Relaxed point defects in CdSe2 (P-421m)

Each is one defect in a periodic cell, named by the atoms that it adds and removes. Nearby atoms may have rearranged, and its site needn't be the most stable one. Unless it was free, the lattice is the bulk crystal's, which may come from another functional.

One interstitial H atom (Cd16HSe32, charge +1), loosely relaxed in r2SCAN+rVV10:
49
Lattice="-11.7467 0 0 0 -11.7467 0 -5.8734 -5.8734 8.8582" pbc="T T T"
Cd -2.98 -2.902 0.034
Cd -3.019 -8.797 0.055
Cd -8.805 -2.929 0.103
Cd -11.753 -11.761 0.225
Cd -5.877 -5.831 0.212
Se -10.983 -7.962 0.689
Se -12.627 -3.832 1.442
Se -6.738 -9.712 1.451
Se -12.591 -9.513 1.523
Se -5.038 -2.023 1.504
Se -5.069 -8.007 1.569
Se -6.731 -3.711 1.61
Se -10.919 -2.167 1.575
H -10.553 -7.428 2.029
Se -8.074 -12.575 2.942
Se -3.657 -10.83 2.927
Se -13.73 -12.526 3.024
Se -2.148 -6.755 2.984
Se -7.954 -6.739 3.048
Se -9.648 -5.06 2.971
Se -3.829 -5.057 3.003
Se -9.755 -10.883 3.053
Cd -5.857 -11.739 4.218
Cd -2.964 -2.901 4.342
Cd -11.802 -5.845 4.388
Cd -8.838 -14.684 4.451
Cd -14.721 -8.78 4.541
Cd -8.829 -8.826 4.496
Cd -5.895 -5.845 4.55
Cd -11.735 -11.734 4.656
Se -5.022 -13.746 5.798
Se -6.706 -9.743 5.827
Se -12.673 -15.542 5.855
Se -6.713 -15.43 5.938
Se -10.907 -7.882 5.869
Se -10.923 -13.922 5.981
Se -12.593 -9.558 5.967
Se -5.092 -7.991 5.979
Se -8.157 -12.605 7.336
Se -15.413 -10.814 7.337
Se -13.727 -12.503 7.427
Se -13.878 -6.771 7.413
Se -15.617 -5.139 7.429
Se -9.598 -5.019 7.406
Se -9.778 -10.861 7.465
Se -7.902 -6.69 7.505
Cd -6.043 -11.396 8.405
Cd -14.4 -14.814 8.543
Cd -11.734 -5.887 8.788

One interstitial H atom (Cd16HSe32, charge -1), loosely relaxed in r2SCAN+rVV10:
49
Lattice="-11.7467 0 0 0 -11.7467 0 -5.8734 -5.8734 8.8582" pbc="T T T"
Cd -5.864 -11.712 0.006
Cd -2.917 -2.936 0.014
Cd -8.849 -8.659 0.236
Cd -11.572 -5.915 0.319
H -2.366 -11.148 1.122
Se -1.295 -10.106 1.265
Se -4.92 -7.952 1.343
Se -6.676 -3.755 1.357
Se -5.007 -2.061 1.43
Se -10.913 -1.959 1.357
Se -6.635 -9.605 1.469
Se -12.556 -3.684 1.493
Se -10.849 -7.968 1.703
Se -9.596 -10.882 2.865
Se -2.016 -6.686 2.922
Se -7.833 -6.571 2.953
Se -3.699 -4.974 3.019
Se -9.549 -4.921 2.974
Se -7.871 -12.538 3.055
Se -2.269 -12.786 3.242
Se -3.953 -11.091 3.256
Cd -11.762 -11.733 4.212
Cd -8.881 -8.684 4.23
Cd -2.916 -8.842 4.254
Cd -8.774 -14.612 4.444
Cd -11.631 -5.899 4.362
Cd -5.781 -5.819 4.441
Cd -14.726 -14.821 4.788
Cd -5.989 -11.769 4.829
Se -12.608 -9.699 5.748
Se -10.883 -13.729 5.827
Se -4.933 -7.941 5.816
Se -6.764 -15.574 5.925
Se -12.434 -15.548 5.931
Se -6.784 -9.454 5.868
Se -10.921 -8.015 5.867
Se -5.084 -13.907 6.163
Se -8.067 -6.814 7.233
Se -9.74 -5.11 7.236
Se -13.857 -12.586 7.423
Se -9.58 -10.873 7.352
Se -13.798 -6.691 7.371
Se -15.392 -16.661 7.451
Se -7.805 -12.458 7.491
Se -15.548 -10.902 7.457
Cd -8.837 -14.669 8.547
Cd -5.873 -5.895 8.527
Cd -11.701 -11.728 8.783
Cd -14.679 -8.771 8.838

One interstitial H atom (Cd16HSe32, atomic moments summing to 0.6 μB), loosely relaxed in r2SCAN+rVV10:
49
Lattice="-11.7467 0 0 0 -11.7467 0 -5.8734 -5.8734 8.8582" pbc="T T T"
Cd -2.938 -8.839 0.067
Cd -8.817 -2.916 0.053
Cd -2.974 -2.906 0.058
Cd -5.854 -5.843 0.213
Cd -11.808 -11.704 0.256
Se -10.899 -7.842 0.691
Se -6.732 -9.712 1.428
Se -12.596 -3.851 1.395
Se -5.042 -8.028 1.545
Se -10.919 -2.157 1.533
Se -5.068 -2.013 1.47
Se -6.75 -3.709 1.563
Se -12.761 -9.683 1.654
H -10.493 -7.307 2.031
Se -8.098 -12.569 2.943
Se -2.156 -6.75 2.938
Se -3.739 -10.951 2.956
Se -9.608 -5.031 2.965
Se -3.842 -5.049 3.045
Se -2.054 -12.628 3.098
Se -9.791 -10.882 3.05
Se -7.913 -6.709 3.059
Cd -5.908 -11.774 4.268
Cd -11.794 -5.839 4.331
Cd -2.963 -8.835 4.437
Cd -8.834 -14.674 4.46
Cd -2.985 -14.704 4.47
Cd -8.819 -8.821 4.454
Cd -5.883 -5.855 4.612
Cd -11.79 -11.727 4.653
Se -5.066 -13.767 5.848
Se -6.725 -9.733 5.839
Se -10.886 -7.857 5.821
Se -12.628 -15.585 5.887
Se -12.6 -9.511 5.95
Se -6.757 -15.453 5.972
Se -10.915 -13.915 5.977
Se -5.049 -8.035 5.955
Se -15.335 -10.78 7.225
Se -8.133 -12.591 7.361
Se -13.659 -12.472 7.359
Se -13.916 -6.738 7.37
Se -9.595 -5.029 7.377
Se -9.762 -10.856 7.471
Se -7.912 -6.712 7.497
Se -15.617 -5.071 7.507
Cd -5.911 -11.446 8.404
Cd -14.451 -14.675 8.637
Cd -11.754 -5.879 8.733
